Relaxed structures from a DFT study of CH3C(C)CCH adsorbed on Ru(0001)

They can include metastable forms and reference structures, such as a clean host or a free molecule. Learned potentials proposed many of the starting structures, and made any amorphous part.

A slab (C5H4Ru64), relaxed in rev-vdW-DF2 with the first 32 atoms held:
73
Lattice="10.8425 0 0 -5.4212 9.3898 0 0 0 25" pbc="T T F"
Ru 0 1.565 6
Ru 2.711 1.565 6
Ru 5.421 1.565 6
Ru 8.132 1.565 6
Ru -1.355 3.912 6
Ru 1.355 3.912 6
Ru 4.066 3.912 6
Ru 6.777 3.912 6
Ru -2.711 6.26 6
Ru 0 6.26 6
Ru 2.711 6.26 6
Ru 5.421 6.26 6
Ru -4.066 8.607 6
Ru -1.355 8.607 6
Ru 1.355 8.607 6
Ru 4.066 8.607 6
Ru 1.355 0.783 8.138
Ru 4.066 0.783 8.138
Ru 6.777 0.783 8.138
Ru 9.487 0.783 8.138
Ru 0 3.13 8.138
Ru 2.711 3.13 8.138
Ru 5.421 3.13 8.138
Ru 8.132 3.13 8.138
Ru -1.355 5.477 8.138
Ru 1.355 5.477 8.138
Ru 4.066 5.477 8.138
Ru 6.777 5.477 8.138
Ru -2.711 7.825 8.138
Ru 0 7.825 8.138
Ru 2.711 7.825 8.138
Ru 5.421 7.825 8.138
Ru 2.706 1.56 10.25
Ru 6.79 3.916 10.234
Ru 1.365 8.594 10.245
Ru 0.013 1.557 10.273
Ru 5.418 1.57 10.266
Ru 8.143 1.57 10.261
Ru -1.348 3.906 10.269
Ru 1.359 3.894 10.281
Ru 4.083 3.897 10.286
Ru -2.707 6.257 10.274
Ru 0.017 6.254 10.273
Ru 2.71 6.262 10.283
Ru 5.43 6.252 10.267
Ru -4.054 8.605 10.268
Ru -1.35 8.591 10.276
Ru 4.058 8.597 10.273
Ru 1.352 0.761 12.331
Ru 9.527 0.8 12.323
Ru -0.024 3.113 12.331
Ru 2.702 3.127 12.338
Ru 8.144 3.142 12.322
Ru 1.358 5.418 12.331
Ru -1.351 5.471 12.336
Ru 4.064 5.501 12.334
Ru 6.768 5.462 12.326
Ru -2.704 7.815 12.338
Ru 5.396 7.824 12.332
Ru 4.051 0.77 12.429
Ru 6.811 0.82 12.368
Ru 5.391 3.16 12.406
Ru -0.095 7.745 12.393
Ru 2.774 7.778 12.433
C 1.317 8.518 13.595
C 5.387 1.035 14.002
C 4.634 2.199 14.072
C 6.466 0.239 14.488
H 4.064 2.547 14.938
H 8.322 0.221 15.57
C 7.296 0.596 15.686
H 7.322 1.685 15.835
H 6.861 0.136 16.59

A slab (C5H4Ru64), relaxed in rev-vdW-DF2 with the first 32 atoms held:
73
Lattice="10.8425 0 0 -5.4212 9.3898 0 0 0 25" pbc="T T F"
Ru 0 1.565 6
Ru 2.711 1.565 6
Ru 5.421 1.565 6
Ru 8.132 1.565 6
Ru -1.355 3.912 6
Ru 1.355 3.912 6
Ru 4.066 3.912 6
Ru 6.777 3.912 6
Ru -2.711 6.26 6
Ru 0 6.26 6
Ru 2.711 6.26 6
Ru 5.421 6.26 6
Ru -4.066 8.607 6
Ru -1.355 8.607 6
Ru 1.355 8.607 6
Ru 4.066 8.607 6
Ru 1.355 0.783 8.138
Ru 4.066 0.783 8.138
Ru 6.777 0.783 8.138
Ru 9.487 0.783 8.138
Ru 0 3.13 8.138
Ru 2.711 3.13 8.138
Ru 5.421 3.13 8.138
Ru 8.132 3.13 8.138
Ru -1.355 5.477 8.138
Ru 1.355 5.477 8.138
Ru 4.066 5.477 8.138
Ru 6.777 5.477 8.138
Ru -2.711 7.825 8.138
Ru 0 7.825 8.138
Ru 2.711 7.825 8.138
Ru 5.421 7.825 8.138
Ru -1.345 3.934 10.231
Ru 1.353 8.602 10.245
Ru 5.428 1.542 10.261
Ru 0.003 1.568 10.265
Ru 2.72 1.563 10.27
Ru 8.131 1.566 10.286
Ru 1.361 3.906 10.27
Ru 4.05 3.919 10.25
Ru 6.795 3.907 10.251
Ru 5.426 6.245 10.265
Ru -2.694 6.251 10.255
Ru 0.006 6.259 10.275
Ru 2.712 6.259 10.265
Ru -4.072 8.597 10.274
Ru -1.352 8.607 10.277
Ru 4.063 8.597 10.278
Ru 1.355 0.787 12.324
Ru 4.03 0.755 12.335
Ru 9.52 0.762 12.329
Ru -0.023 3.132 12.323
Ru 2.685 3.126 12.326
Ru -1.36 5.476 12.323
Ru 1.352 5.472 12.327
Ru -2.71 7.831 12.329
Ru -0.001 7.836 12.329
Ru 2.682 7.863 12.326
Ru 5.358 3.11 12.373
Ru 8.186 3.082 12.401
Ru 4.031 5.488 12.393
Ru 6.785 5.526 12.439
Ru 5.424 7.834 12.352
Ru 6.8 0.793 12.454
C 6.841 2.405 13.709
C 5.856 4.549 13.999
C 5.276 5.81 14.03
C 5.958 3.218 14.512
H 5.253 6.492 14.887
H 5.026 1.637 15.627
C 5.165 2.726 15.688
H 4.18 3.215 15.728
H 5.701 2.955 16.623
